Relaxed structures from a DFT study of an adlayer of CH3 on Si/Ti-terminated Ti5Si3(0001)

They can include metastable forms and reference structures, such as a clean host or a free molecule. Learned potentials proposed many of the starting structures, and made any amorphous part.

A slab (C18H54Si36Ti54, net moment 1.2 μB), relaxed in rev-vdW-DF2 with the first 48 atoms held:
162
Lattice="12.894 0 0 -6.447 11.1665 0 0 0 25" pbc="T T F"
Si 6.447 0.807 6
Si 2.525 1.458 6
Si 10.369 1.458 6
Ti 0 1.858 6
Ti 4.838 2.793 6
Ti 8.056 2.793 6
Si 0 4.529 6
Si 3.922 5.18 6
Si 8.972 5.18 6
Ti 6.447 5.58 6
Ti -1.609 6.515 6
Ti 1.609 6.515 6
Si 6.447 8.251 6
Si -2.525 8.902 6
Si 2.525 8.902 6
Ti 0 9.303 6
Ti -4.838 10.237 6
Ti 4.838 10.237 6
Ti 4.298 0 7.276
Ti 8.596 0 7.276
Ti -2.149 3.722 7.276
Ti 2.149 3.722 7.276
Ti -4.298 7.444 7.276
Ti 4.298 7.444 7.276
Ti 1.609 0.929 8.552
Ti 11.285 0.929 8.552
Ti 6.447 1.864 8.552
Si 3.922 2.264 8.552
Si 8.972 2.264 8.552
Si 0 2.915 8.552
Ti 4.838 4.651 8.552
Ti 8.056 4.651 8.552
Ti 0 5.586 8.552
Si -2.525 5.987 8.552
Si 2.525 5.987 8.552
Si 6.447 6.637 8.552
Ti -1.609 8.373 8.552
Ti 1.609 8.373 8.552
Ti 6.447 9.308 8.552
Si -3.922 9.709 8.552
Si 3.922 9.709 8.552
Si 0 10.36 8.552
Ti 4.298 0 9.829
Ti 8.596 0 9.829
Ti -2.149 3.722 9.829
Ti 2.149 3.722 9.829
Ti -4.298 7.444 9.829
Ti 4.298 7.444 9.829
Si 10.336 1.44 11.005
Ti -0.015 1.819 11.048
Ti 4.911 2.812 10.984
Ti -1.506 6.571 11.026
Ti 4.869 10.241 10.995
Ti -4.943 10.263 11.01
Si 6.48 0.786 11.094
Si 2.524 1.474 11.111
Ti 8.066 2.821 11.129
Si 0.048 4.498 11.051
Si 3.925 5.174 11.136
Ti 6.464 5.536 11.104
Ti 1.638 6.498 11.086
Si 6.428 8.225 11.121
Si 2.535 8.912 11.108
Si -2.588 8.951 11.079
Si 9.013 5.223 11.153
Ti -0.02 9.337 11.158
Ti -2.096 3.728 12.352
Ti 4.271 0.288 12.481
Ti 2.397 3.527 12.638
Ti -4.304 7.473 12.554
Ti 4.291 7.629 12.585
Ti 2.247 11.053 12.612
Ti 11.405 0.787 13.219
Ti 6.439 2.039 13.339
Si -3.875 9.824 13.335
Ti 5.045 4.418 13.41
Ti -1.631 8.366 13.41
Ti 0.041 5.437 13.454
Si -2.43 5.982 13.467
Ti 1.559 8.297 13.533
Ti 6.407 9.539 13.466
Si 9.219 2.246 13.629
Si -0.017 2.925 13.563
Si -0.206 10.364 13.617
Si 2.724 5.865 13.733
Si 6.477 6.529 13.68
Ti 8.308 4.685 13.816
Ti 1.703 0.893 13.937
H -0.196 7.286 14.383
H 4.419 7.435 14.477
Si 3.603 10.023 14.491
Si 4.173 1.819 14.588
H 2.142 3.752 14.552
H 8.52 7.52 14.632
H 8.418 0.332 14.651
C -1.135 6.698 14.697
C -4.463 8.632 14.727
C 7.322 0.223 14.799
C 4.66 8.489 14.823
C 12.608 0.179 14.959
C 2.563 2.795 14.985
C 6.54 3.668 14.967
H 6.954 1.216 15.125
H 5.748 8.589 15.07
H 11.721 0.813 15.218
H 7.423 8.84 15.171
H 1.685 2.177 15.335
C -1.226 9.622 15.314
C -0.284 3.672 15.369
H 7.43 4.17 15.441
H -2.117 8.968 15.364
H 0.532 0.773 15.462
H 6.573 2.729 15.537
H 5.709 4.202 15.481
H -0.112 4.774 15.485
C 9.323 2.396 15.595
H -3.821 8.905 15.576
H -1.585 10.606 15.625
H -1.323 3.526 15.678
C 3.02 5.621 15.675
C 6.393 6.488 15.69
C 1.582 8.245 15.742
H 6.106 10.524 15.701
H 0.801 10.813 15.73
H 3.759 4.82 15.848
H -1.215 6.746 15.79
H 10.16 1.746 15.877
H 9.591 3.394 15.928
C 9.229 5.434 15.861
H 4.327 8.334 15.862
H 2.859 3.166 15.978
H -2.613 5.155 16.015
H 5.365 6.313 16.021
H -3.724 6.517 16.04
H 0.375 3.218 16.12
H 6.729 7.434 16.135
H 0.884 7.452 16.065
H -0.542 9.225 16.069
C 2.203 0.04 16.159
H 8.447 2.076 16.174
H 2.1 5.326 16.202
H 7.021 5.736 16.152
H 3.403 6.514 16.17
H 2.525 7.999 16.233
H 1.255 9.167 16.239
H -3.251 10.781 16.323
H -4.971 10.428 16.432
C 3.495 10.497 16.412
C 4.738 1.72 16.476
H 5.658 1.152 16.675
H 8.682 4.967 16.702
H 2.664 11.155 16.686
H 4.912 2.748 16.835
H 4.413 10.992 16.759
H 2.068 0.841 16.907
H 3.386 9.592 17.025
H 3.962 1.29 17.116
H 1.559 4.465 18.492
H 0.695 2.896 18.569
H 2.487 2.932 18.583
C 1.578 3.451 18.91
H 1.568 3.509 20.005
